Relaxed structures from a DFT study of Ru on Cu's site at the coherent twin boundary on (111) in Cu (Fm-3m)

They can include metastable forms and reference structures, such as a clean host or a free molecule. Learned potentials proposed many of the starting structures, and made any amorphous part.

A guest at one site (Cu191Ru), relaxed in r2SCAN:
192
Lattice="7.5852 -4.3793 0 0 8.7586 0 0 0 33.0426" pbc="T T T"
Cu 6.318 -0.728 2.05
Cu 2.528 1.46 2.043
Cu 6.324 3.651 2.05
Cu 2.528 5.836 2.05
Cu 5.057 -2.92 2.058
Cu 1.264 -0.731 2.05
Cu 3.793 -0.731 2.05
Cu -0.001 1.46 2.05
Cu 5.057 1.46 2.05
Cu 1.264 3.65 2.05
Cu 3.793 3.65 2.05
Cu 0 5.839 2.058
Cu 6.326 -3.647 4.119
Cu 5.052 -1.457 4.119
Cu 7.579 -1.456 4.11
Cu 1.264 0.73 4.106
Cu 3.793 0.73 4.106
Cu 6.316 0.732 4.119
Cu 2.528 2.92 4.106
Cu 5.063 2.923 4.11
Cu 1.264 5.104 4.119
Cu 3.792 5.104 4.119
Cu 0.004 7.302 4.119
Cu 2.528 7.292 4.11
Cu 6.314 -2.183 6.18
Cu 0.008 0.004 6.187
Cu 2.528 -0.014 6.156
Cu 5.049 0.004 6.187
Cu 7.576 0.003 6.18
Cu 1.252 2.197 6.156
Cu 3.805 2.197 6.156
Cu 6.328 2.196 6.18
Cu 2.528 4.37 6.187
Cu 5.066 4.382 6.18
Cu 1.266 6.559 6.18
Cu 3.791 6.559 6.18
Cu 5.057 -2.92 8.255
Cu 7.559 -2.905 8.255
Cu 3.793 -0.76 8.255
Cu 6.304 -0.72 8.255
Ru 2.528 1.46 8.255
Cu 5.083 1.474 8.255
Cu 1.239 3.665 8.255
Cu 3.818 3.665 8.255
Cu 6.338 3.659 8.255
Cu 0 5.839 8.255
Cu 2.528 5.82 8.255
Cu 1.264 7.999 8.255
Cu 6.314 -2.183 10.33
Cu 0.008 0.004 10.323
Cu 5.049 0.004 10.323
Cu 7.576 0.003 10.33
Cu 6.328 2.196 10.33
Cu 2.528 4.37 10.323
Cu 5.066 4.382 10.33
Cu 1.266 6.559 10.33
Cu 3.791 6.559 10.33
Cu 2.528 -0.014 10.354
Cu 1.252 2.197 10.354
Cu 3.805 2.197 10.354
Cu 6.326 -3.647 12.391
Cu 5.052 -1.457 12.391
Cu 7.579 -1.456 12.401
Cu 1.264 0.73 12.404
Cu 3.793 0.73 12.404
Cu 6.316 0.732 12.391
Cu 2.528 2.92 12.404
Cu 5.063 2.923 12.401
Cu 1.264 5.104 12.391
Cu 3.792 5.104 12.391
Cu 0.004 7.302 12.391
Cu 2.528 7.292 12.401
Cu 5.057 -2.92 14.453
Cu 1.264 -0.731 14.46
Cu 3.793 -0.731 14.46
Cu 6.318 -0.728 14.461
Cu -0.001 1.46 14.46
Cu 2.528 1.46 14.468
Cu 5.057 1.46 14.46
Cu 1.264 3.65 14.46
Cu 3.793 3.65 14.46
Cu 6.324 3.651 14.461
Cu 0 5.839 14.453
Cu 2.528 5.836 14.461
Cu 3.793 -2.19 16.521
Cu 6.32 -2.19 16.521
Cu 0.001 0.001 16.523
Cu 2.528 -0.001 16.524
Cu 5.055 0.001 16.523
Cu 1.263 2.19 16.524
Cu 3.794 2.19 16.524
Cu 6.321 2.189 16.521
Cu 0 4.38 16.521
Cu 2.528 4.378 16.523
Cu 5.057 4.38 16.521
Cu 1.263 6.569 16.521
Cu 6.321 -3.65 18.584
Cu 5.058 -1.459 18.584
Cu 7.584 -1.459 18.586
Cu 1.265 0.73 18.586
Cu 3.792 0.73 18.586
Cu 6.321 0.729 18.584
Cu 2.528 2.919 18.586
Cu 5.058 2.92 18.586
Cu 1.265 5.11 18.584
Cu 3.792 5.11 18.584
Cu -0.001 7.299 18.584
Cu 2.528 7.298 18.586
Cu 5.057 -2.92 20.645
Cu 1.264 -0.73 20.647
Cu 3.793 -0.73 20.647
Cu 6.32 -0.73 20.649
Cu 0 1.459 20.647
Cu 2.528 1.46 20.649
Cu 5.057 1.459 20.647
Cu 1.264 3.65 20.647
Cu 3.792 3.65 20.647
Cu 6.322 3.65 20.649
Cu 0 5.839 20.645
Cu 2.528 5.838 20.649
Cu 3.793 -2.19 22.709
Cu 6.32 -2.19 22.709
Cu 0.001 0.001 22.71
Cu 2.528 -0.001 22.709
Cu 5.056 0.001 22.71
Cu 1.264 2.19 22.709
Cu 3.793 2.19 22.709
Cu 6.322 2.189 22.709
Cu 0 4.38 22.709
Cu 2.528 4.378 22.71
Cu 5.057 4.38 22.709
Cu 1.263 6.569 22.709
Cu 6.321 -3.65 24.776
Cu 5.057 -1.46 24.776
Cu 7.584 -1.459 24.776
Cu 1.265 0.73 24.776
Cu 3.792 0.73 24.776
Cu 6.321 0.73 24.776
Cu 2.528 2.919 24.776
Cu 5.058 2.92 24.776
Cu 1.264 5.109 24.776
Cu 3.792 5.109 24.776
Cu 0 7.299 24.776
Cu 2.528 7.298 24.776
Cu 3.793 -2.19 26.844
Cu 6.32 -2.19 26.844
Cu 0.001 0.001 26.843
Cu 2.528 -0.001 26.844
Cu 5.056 0.001 26.843
Cu 1.264 2.19 26.844
Cu 3.793 2.19 26.844
Cu 6.322 2.189 26.844
Cu 0 4.38 26.844
Cu 2.528 4.378 26.843
Cu 5.057 4.38 26.844
Cu 1.263 6.569 26.844
Cu 5.057 -2.92 28.908
Cu 1.264 -0.73 28.906
Cu 3.793 -0.73 28.906
Cu 6.32 -0.73 28.903
Cu 0 1.459 28.906
Cu 2.528 1.46 28.904
Cu 5.057 1.459 28.906
Cu 1.264 3.65 28.906
Cu 3.792 3.65 28.906
Cu 6.322 3.65 28.903
Cu 0 5.839 28.908
Cu 2.528 5.838 28.903
Cu 6.321 -3.65 30.969
Cu 5.058 -1.459 30.969
Cu 7.584 -1.459 30.967
Cu 1.265 0.73 30.967
Cu 3.792 0.73 30.967
Cu 6.321 0.729 30.969
Cu 2.528 2.919 30.967
Cu 5.058 2.92 30.967
Cu 1.265 5.11 30.969
Cu 3.792 5.11 30.969
Cu -0.001 7.299 30.969
Cu 2.528 7.298 30.967
Cu 3.793 -2.19 33.032
Cu 6.32 -2.19 33.032
Cu 0.001 0.001 33.03
Cu 2.528 -0.001 33.029
Cu 5.055 0.001 33.03
Cu 1.263 2.19 33.029
Cu 3.794 2.19 33.029
Cu 6.321 2.189 33.032
Cu 0 4.38 33.032
Cu 2.528 4.378 33.03
Cu 5.057 4.38 33.032
Cu 1.263 6.569 33.032

A guest at one site (Cu191Ru), relaxed in r2SCAN:
192
Lattice="7.5852 -4.3793 0 0 8.7586 0 0 0 33.0426" pbc="T T T"
Cu 5.05 -2.916 2.046
Cu 1.264 -0.73 2.044
Cu 0 1.46 2.044
Cu 2.535 1.463 2.046
Cu 6.321 3.649 2.044
Cu 0 5.832 2.046
Cu 3.789 -0.728 2.053
Cu 6.321 -0.734 2.053
Cu 5.06 1.462 2.053
Cu 1.264 3.645 2.053
Cu 3.796 3.652 2.053
Cu 2.525 5.841 2.053
Cu 6.307 -3.641 4.095
Cu 2.526 -1.458 4.12
Cu 5.051 -1.456 4.117
Cu 1.278 0.738 4.095
Cu 3.799 0.733 4.117
Cu 6.321 0.723 4.117
Cu 0 2.916 4.12
Cu 2.534 2.923 4.117
Cu 5.059 2.921 4.12
Cu 1.264 5.102 4.117
Cu 3.787 5.113 4.117
Cu 0 7.283 4.095
Cu 3.791 -2.189 6.187
Cu 6.307 -2.169 6.187
Ru 0 0 6.181
Cu 2.553 0.001 6.187
Cu 5.057 0 6.186
Cu 1.278 2.21 6.187
Cu 3.794 2.191 6.187
Cu 6.31 2.168 6.187
Cu 0 4.377 6.187
Cu 2.528 4.379 6.186
Cu 5.032 4.381 6.187
Cu 1.275 6.547 6.187
Cu 5.057 -2.919 8.261
Cu 1.275 -0.736 8.279
Cu 3.797 -0.732 8.261
Cu 6.32 -0.725 8.261
Cu 0 1.472 8.279
Cu 2.529 1.46 8.261
Cu 5.053 1.457 8.261
Cu 3.788 3.648 8.261
Cu 6.31 3.643 8.279
Cu 1.265 3.654 8.261
Cu 0 5.839 8.261
Cu 2.532 5.836 8.261
Cu 3.792 -2.189 10.327
Cu 6.319 -2.186 10.338
Cu 0 0 10.332
Cu 2.533 0 10.338
Cu 5.057 0 10.33
Cu 1.266 2.193 10.338
Cu 3.793 2.19 10.327
Cu 6.319 2.186 10.338
Cu 0 4.379 10.327
Cu 2.528 4.379 10.33
Cu 5.053 4.379 10.338
Cu 1.267 6.566 10.338
Cu 6.321 -3.649 12.395
Cu 2.528 -1.46 12.398
Cu 5.053 -1.458 12.395
Cu 1.264 0.73 12.395
Cu 3.796 0.732 12.395
Cu 6.321 0.726 12.395
Cu 0 2.919 12.398
Cu 2.532 2.921 12.395
Cu 5.057 2.92 12.398
Cu 1.264 5.106 12.395
Cu 3.79 5.111 12.395
Cu 0 7.299 12.395
Cu 5.057 -2.92 14.457
Cu 1.264 -0.73 14.459
Cu 3.792 -0.728 14.459
Cu 6.32 -0.732 14.459
Cu 0 1.46 14.459
Cu 2.528 1.46 14.457
Cu 5.059 1.459 14.459
Cu 1.266 3.648 14.459
Cu 6.321 3.649 14.459
Cu 3.793 3.651 14.459
Cu 0 5.839 14.457
Cu 2.526 5.839 14.459
Cu 3.792 -2.19 16.519
Cu 6.321 -2.19 16.522
Cu 0 0 16.52
Cu 2.528 0 16.522
Cu 5.057 0 16.521
Cu 1.264 2.189 16.522
Cu 3.793 2.19 16.519
Cu 6.322 2.19 16.522
Cu 0 4.379 16.519
Cu 2.528 4.379 16.521
Cu 5.057 4.38 16.522
Cu 1.264 6.569 16.522
Cu 6.321 -3.65 18.584
Cu 2.528 -1.46 18.584
Cu 5.057 -1.459 18.583
Cu 1.264 0.73 18.584
Cu 3.793 0.73 18.583
Cu 6.321 0.73 18.583
Cu 0 2.919 18.584
Cu 2.528 2.92 18.583
Cu 5.057 2.92 18.584
Cu 1.264 5.109 18.583
Cu 3.792 5.109 18.583
Cu 0 7.299 18.584
Cu 5.057 -2.92 20.645
Cu 1.265 -0.73 20.647
Cu 3.793 -0.729 20.646
Cu 6.32 -0.73 20.646
Cu 0 1.46 20.647
Cu 2.528 1.46 20.645
Cu 5.057 1.459 20.646
Cu 1.265 3.649 20.646
Cu 3.792 3.65 20.646
Cu 6.32 3.649 20.647
Cu 0 5.839 20.645
Cu 2.528 5.839 20.646
Cu 3.792 -2.19 22.707
Cu 6.32 -2.189 22.707
Cu 0 0 22.708
Cu 2.529 0 22.707
Cu 5.057 0 22.707
Cu 1.265 2.19 22.707
Cu 3.793 2.19 22.707
Cu 6.321 2.189 22.707
Cu 0 4.379 22.707
Cu 2.528 4.379 22.707
Cu 5.056 4.38 22.707
Cu 1.264 6.568 22.707
Cu 6.321 -3.649 24.775
Cu 2.527 -1.459 24.774
Cu 5.057 -1.459 24.775
Cu 1.264 0.73 24.775
Cu 3.793 0.73 24.775
Cu 6.32 0.73 24.775
Cu 0 2.918 24.774
Cu 2.528 2.92 24.775
Cu 5.058 2.92 24.774
Cu 1.265 5.109 24.775
Cu 3.792 5.109 24.775
Cu 0 7.298 24.775
Cu 3.792 -2.189 26.84
Cu 6.321 -2.189 26.843
Cu 0 0 26.84
Cu 2.529 0 26.843
Cu 5.057 0 26.844
Cu 1.264 2.19 26.843
Cu 3.793 2.19 26.84
Cu 6.321 2.189 26.843
Cu 0 4.379 26.84
Cu 2.528 4.379 26.844
Cu 5.056 4.379 26.843
Cu 1.265 6.569 26.843
Cu 5.056 -2.919 28.903
Cu 1.263 -0.729 28.903
Cu 3.793 -0.731 28.904
Cu 6.322 -0.729 28.904
Cu 0 1.459 28.903
Cu 2.529 1.46 28.903
Cu 5.056 1.46 28.904
Cu 1.263 3.65 28.904
Cu 3.792 3.648 28.904
Cu 6.322 3.65 28.903
Cu 0 5.838 28.903
Cu 2.529 5.839 28.904
Cu 6.32 -3.649 30.965
Cu 2.527 -1.459 30.965
Cu 5.057 -1.459 30.967
Cu 1.265 0.73 30.965
Cu 3.793 0.729 30.967
Cu 6.32 0.73 30.967
Cu 0 2.918 30.965
Cu 2.528 2.92 30.967
Cu 5.058 2.92 30.965
Cu 1.265 5.109 30.967
Cu 3.792 5.109 30.967
Cu 0 7.298 30.965
Cu 3.79 -2.188 33.027
Cu 6.32 -2.19 33.029
Cu 0 0 33.023
Cu 2.529 0.001 33.029
Cu 5.057 0 33.033
Cu 1.265 2.19 33.029
Cu 3.795 2.191 33.027
Cu 6.321 2.189 33.029
Cu 0 4.376 33.027
Cu 2.528 4.379 33.033
Cu 5.057 4.38 33.029
Cu 1.264 6.568 33.029

A guest at one site (Cu191Ru), relaxed in r2SCAN:
192
Lattice="7.5852 -4.3793 0 0 8.7586 0 0 0 33.0426" pbc="T T T"
Cu 7.572 -2.912 2.032
Cu 2.542 1.468 2.032
Cu 1.264 8.013 2.032
Cu 5.051 -2.916 2.052
Cu 3.79 -0.729 2.055
Cu 6.315 -0.726 2.052
Cu 5.063 1.463 2.052
Cu 1.264 3.647 2.055
Cu 3.799 3.653 2.052
Cu 6.323 3.651 2.055
Cu 0 5.832 2.052
Cu 2.528 5.832 2.052
Cu 5.056 -1.46 4.123
Cu 7.572 -1.438 4.123
Ru 1.264 0.73 4.122
Cu 3.818 0.73 4.123
Cu 6.321 0.73 4.123
Cu 2.541 2.942 4.123
Cu 5.057 2.92 4.123
Cu 7.573 2.897 4.123
Cu 1.264 5.109 4.123
Cu 3.793 5.109 4.123
Cu 6.295 5.109 4.123
Cu 2.541 7.276 4.123
Cu 3.798 -2.193 6.193
Cu 6.323 -2.191 6.19
Cu 2.541 -0.008 6.212
Cu 5.063 -0.003 6.193
Cu 1.264 2.205 6.212
Cu 3.791 2.189 6.19
Cu 6.315 2.186 6.193
Cu 0 4.386 6.193
Cu 2.529 4.386 6.193
Cu 5.051 4.376 6.193
Cu 7.572 4.372 6.212
Cu 1.264 6.571 6.19
Cu 5.06 -2.921 8.262
Cu 1.264 -0.729 8.267
Cu 3.798 -0.733 8.268
Cu 6.324 -0.732 8.262
Cu 0 1.46 8.267
Cu 2.528 1.46 8.267
Cu 5.054 1.458 8.262
Cu 3.79 3.648 8.262
Cu 6.316 3.646 8.268
Cu 1.264 3.656 8.268
Cu 0 5.842 8.262
Cu 2.528 5.842 8.262
Cu 6.32 -2.189 10.332
Cu 0 0 10.332
Cu 2.529 0 10.332
Cu 5.06 -0.001 10.333
Cu 7.584 0.003 10.333
Cu 1.264 2.19 10.332
Cu 3.794 2.19 10.332
Cu 6.319 2.187 10.333
Cu 2.529 4.382 10.333
Cu 5.054 4.378 10.333
Cu 1.264 6.568 10.332
Cu 3.795 6.567 10.333
Cu 6.32 -3.649 12.393
Cu 2.529 -1.46 12.393
Cu 5.057 -1.46 12.394
Cu 1.264 0.73 12.394
Cu 3.793 0.73 12.393
Cu 6.321 0.73 12.399
Cu 0 2.92 12.393
Cu 2.529 2.92 12.393
Cu 5.056 2.919 12.394
Cu 1.264 5.11 12.394
Cu 3.793 5.109 12.399
Cu 0 7.298 12.393
Cu 5.057 -2.919 14.457
Cu 1.264 -0.73 14.456
Cu 3.792 -0.73 14.456
Cu 6.321 -0.731 14.457
Cu 0 1.46 14.456
Cu 2.528 1.46 14.456
Cu 5.056 1.46 14.457
Cu 1.264 3.649 14.456
Cu 3.793 3.649 14.457
Cu 6.321 3.649 14.456
Cu 0.001 5.839 14.457
Cu 2.528 5.839 14.457
Cu 3.793 -2.19 16.519
Cu 6.322 -2.19 16.52
Cu 0 0 16.519
Cu 2.528 0 16.519
Cu 5.057 0 16.519
Cu 1.264 2.19 16.519
Cu 3.792 2.189 16.52
Cu 6.321 2.189 16.519
Cu 0 4.379 16.519
Cu 2.529 4.379 16.519
Cu 5.057 4.379 16.519
Cu 1.264 6.57 16.52
Cu 6.321 -3.65 18.582
Cu 2.529 -1.459 18.582
Cu 5.057 -1.46 18.58
Cu 1.264 0.73 18.582
Cu 3.792 0.73 18.582
Cu 6.321 0.73 18.582
Cu 0 2.92 18.582
Cu 2.528 2.92 18.582
Cu 5.057 2.919 18.58
Cu 1.264 5.109 18.58
Cu 3.793 5.109 18.582
Cu 0 7.299 18.582
Cu 5.057 -2.919 20.644
Cu 1.264 -0.73 20.644
Cu 3.793 -0.73 20.644
Cu 6.321 -0.73 20.644
Cu 0 1.46 20.644
Cu 2.529 1.46 20.644
Cu 5.057 1.46 20.644
Cu 3.793 3.649 20.644
Cu 6.32 3.649 20.644
Cu 1.264 3.65 20.644
Cu 0 5.839 20.644
Cu 2.528 5.839 20.644
Cu 6.321 -2.19 22.706
Cu -0.001 0 22.705
Cu 2.529 0 22.705
Cu 5.057 0.001 22.705
Cu 7.584 0 22.705
Cu 1.264 2.19 22.705
Cu 3.792 2.189 22.706
Cu 6.322 2.189 22.705
Cu 2.529 4.379 22.705
Cu 5.057 4.38 22.705
Cu 1.264 6.569 22.706
Cu 3.792 6.568 22.705
Cu 6.321 -3.649 24.774
Cu 2.529 -1.46 24.774
Cu 5.056 -1.459 24.771
Cu 1.264 0.73 24.771
Cu 3.793 0.73 24.774
Cu 6.321 0.73 24.775
Cu 0 2.92 24.774
Cu 2.529 2.92 24.774
Cu 5.058 2.92 24.771
Cu 1.264 5.108 24.771
Cu 3.793 5.109 24.775
Cu 0 7.299 24.774
Cu 3.793 -2.189 26.841
Cu 6.32 -2.189 26.84
Cu 0.001 0 26.839
Cu 2.528 0 26.839
Cu 5.057 -0.001 26.841
Cu 1.264 2.189 26.839
Cu 3.793 2.19 26.84
Cu 6.32 2.19 26.841
Cu 0.001 4.38 26.841
Cu 2.528 4.38 26.841
Cu 5.057 4.378 26.841
Cu 1.264 6.568 26.84
Cu 5.057 -2.92 28.903
Cu 7.584 -2.919 28.901
Cu 3.791 -0.729 28.901
Cu 6.322 -0.729 28.903
Cu 2.529 1.46 28.901
Cu 5.057 1.459 28.903
Cu 1.264 3.648 28.901
Cu 3.792 3.65 28.903
Cu 6.322 3.65 28.901
Cu -0.001 5.839 28.903
Cu 2.529 5.839 28.903
Cu 1.264 8.028 28.901
Cu 6.321 -3.649 30.965
Cu 2.528 -1.46 30.965
Cu 5.054 -1.458 30.963
Cu 1.264 0.73 30.959
Cu 3.793 0.73 30.965
Cu 6.321 0.73 30.969
Cu -0.001 2.919 30.965
Cu 2.529 2.919 30.965
Cu 5.059 2.921 30.963
Cu 1.264 5.106 30.963
Cu 3.793 5.109 30.969
Cu 0 7.298 30.965
Cu 3.789 -2.188 33.031
Cu 6.315 -2.186 33.024
Cu 0 0 33.023
Cu 2.528 0 33.023
Cu 5.053 0.002 33.031
Cu 1.264 2.189 33.023
Cu 3.799 2.193 33.024
Cu 6.325 2.191 33.031
Cu 0 4.375 33.031
Cu 2.529 4.375 33.031
Cu 5.06 4.382 33.031
Cu 1.264 6.562 33.024

A guest at one site (Cu191Ru), relaxed in r2SCAN:
192
Lattice="7.5852 -4.3793 0 0 8.7586 0 0 0 33.0426" pbc="T T T"
Cu 5.057 -2.92 2.059
Cu 7.56 -2.919 2.059
Cu 3.805 -0.752 2.059
Cu 6.321 -0.73 2.059
Ru 2.528 1.46 2.058
Cu 5.082 1.46 2.059
Cu 6.321 3.649 2.059
Cu 1.252 3.671 2.059
Cu 3.805 3.671 2.059
Cu 0 5.839 2.059
Cu 2.528 5.839 2.059
Cu 1.252 8.007 2.059
Cu 2.528 -1.457 4.126
Cu 5.063 -1.463 4.129
Cu 1.251 0.722 4.148
Cu 3.806 0.722 4.148
Cu 6.327 0.726 4.129
Cu 0.002 2.918 4.126
Cu 2.528 2.935 4.148
Cu 5.055 2.918 4.126
Cu 7.579 2.916 4.129
Cu 1.264 5.116 4.129
Cu 3.793 5.116 4.129
Cu 6.315 5.106 4.129
Cu 3.793 -2.186 6.192
Cu 6.324 -2.192 6.192
Cu 2.528 0 6.199
Cu 5.062 -0.003 6.198
Cu 1.264 2.19 6.199
Cu 3.793 2.19 6.199
Cu 6.318 2.187 6.192
Cu 0.004 4.378 6.192
Cu 2.528 4.386 6.198
Cu 5.053 4.378 6.192
Cu 7.58 4.376 6.198
Cu 1.264 6.573 6.192
Cu 5.057 -2.92 8.259
Cu 1.263 -0.73 8.262
Cu 3.793 -0.73 8.262
Cu 6.324 -0.731 8.265
Cu 0 1.459 8.262
Cu 2.528 1.46 8.267
Cu 5.057 1.459 8.262
Cu 1.265 3.65 8.262
Cu 3.792 3.65 8.262
Cu 6.318 3.648 8.265
Cu 0 5.839 8.259
Cu 2.528 5.842 8.265
Cu 3.794 -2.189 10.331
Cu 6.321 -2.191 10.331
Cu 0 0 10.329
Cu 2.528 -0.001 10.33
Cu 5.057 0 10.329
Cu 1.263 2.19 10.33
Cu 3.794 2.19 10.33
Cu 6.321 2.188 10.331
Cu 0.002 4.38 10.331
Cu 2.528 4.379 10.329
Cu 5.055 4.38 10.331
Cu 1.263 6.57 10.331
Cu 2.528 -1.46 12.393
Cu 5.058 -1.459 12.392
Cu 1.264 0.73 12.391
Cu 3.793 0.73 12.391
Cu 6.321 0.728 12.392
Cu 0 2.919 12.393
Cu 2.528 2.92 12.391
Cu 5.057 2.919 12.393
Cu 7.584 2.92 12.392
Cu 1.265 5.11 12.392
Cu 3.791 5.11 12.392
Cu 6.321 5.108 12.392
Cu 5.057 -2.92 14.453
Cu 1.264 -0.73 14.454
Cu 3.793 -0.73 14.454
Cu 6.321 -0.73 14.458
Cu 0 1.459 14.454
Cu 2.528 1.46 14.454
Cu 5.057 1.459 14.454
Cu 1.265 3.65 14.454
Cu 3.792 3.65 14.454
Cu 6.32 3.649 14.458
Cu 0 5.839 14.453
Cu 2.528 5.84 14.458
Cu 3.794 -2.189 16.518
Cu 6.321 -2.191 16.518
Cu 0 0 16.517
Cu 2.528 0 16.517
Cu 5.056 0 16.517
Cu 1.264 2.19 16.517
Cu 3.793 2.19 16.517
Cu 6.321 2.188 16.518
Cu 0.001 4.38 16.518
Cu 2.528 4.379 16.517
Cu 5.056 4.38 16.518
Cu 1.263 6.569 16.518
Cu 6.321 -3.65 18.58
Cu 2.528 -1.46 18.58
Cu 5.057 -1.46 18.58
Cu 1.264 0.73 18.579
Cu 3.793 0.73 18.579
Cu 6.321 0.729 18.58
Cu 0 2.92 18.58
Cu 2.528 2.92 18.579
Cu 5.057 2.92 18.58
Cu 1.265 5.11 18.58
Cu 3.792 5.11 18.58
Cu -0.001 7.299 18.58
Cu 5.057 -2.92 20.642
Cu 1.264 -0.73 20.642
Cu 3.793 -0.73 20.642
Cu 6.321 -0.73 20.644
Cu 0 1.459 20.642
Cu 2.528 1.46 20.641
Cu 5.057 1.459 20.642
Cu 1.264 3.65 20.642
Cu 3.792 3.65 20.642
Cu 6.321 3.649 20.644
Cu 0 5.839 20.642
Cu 2.528 5.839 20.644
Cu 3.793 -2.189 22.705
Cu 6.321 -2.19 22.705
Cu 0 0 22.705
Cu 2.528 0 22.703
Cu 5.057 0 22.705
Cu 1.264 2.19 22.703
Cu 3.792 2.19 22.703
Cu 6.321 2.189 22.705
Cu 0.001 4.38 22.705
Cu 2.528 4.379 22.705
Cu 5.056 4.38 22.705
Cu 1.263 6.569 22.705
Cu 2.528 -1.46 24.771
Cu 5.058 -1.459 24.772
Cu 1.265 0.73 24.77
Cu 3.792 0.73 24.77
Cu 6.321 0.729 24.772
Cu -0.001 2.92 24.771
Cu 2.528 2.919 24.77
Cu 5.057 2.92 24.771
Cu 7.584 2.92 24.772
Cu 1.265 5.11 24.772
Cu 3.792 5.11 24.772
Cu 6.321 5.108 24.772
Cu 3.793 -2.189 26.84
Cu 6.321 -2.19 26.84
Cu 0.001 0.001 26.838
Cu 2.528 -0.001 26.838
Cu 5.055 0.001 26.838
Cu 1.263 2.19 26.838
Cu 3.793 2.19 26.838
Cu 6.321 2.189 26.84
Cu 0.001 4.38 26.84
Cu 2.528 4.378 26.838
Cu 5.056 4.38 26.84
Cu 1.264 6.569 26.84
Cu 5.057 -2.92 28.906
Cu 1.265 -0.73 28.901
Cu 3.792 -0.73 28.901
Cu 6.318 -0.728 28.899
Cu 0 1.46 28.901
Cu 2.528 1.46 28.896
Cu 5.057 1.46 28.901
Cu 1.264 3.649 28.901
Cu 3.793 3.649 28.901
Cu 6.324 3.651 28.899
Cu 0 5.839 28.906
Cu 2.528 5.836 28.899
Cu 6.324 -3.647 30.967
Cu 5.053 -1.458 30.967
Cu 7.579 -1.456 30.96
Cu 1.264 0.73 30.96
Cu 3.793 0.73 30.96
Cu 6.318 0.732 30.967
Cu 2.528 2.919 30.96
Cu 5.063 2.923 30.96
Cu 1.264 5.105 30.967
Cu 3.793 5.105 30.967
Cu 0.004 7.301 30.967
Cu 2.528 7.292 30.96
Cu 6.315 -2.186 33.031
Cu 0.002 0.001 33.034
Cu 2.528 -0.015 33.011
Cu 5.054 0.001 33.034
Cu 7.579 0.004 33.031
Cu 1.251 2.197 33.011
Cu 3.806 2.197 33.011
Cu 6.327 2.193 33.031
Cu 2.528 4.377 33.034
Cu 5.063 4.383 33.031
Cu 1.264 6.562 33.031
Cu 3.793 6.562 33.031
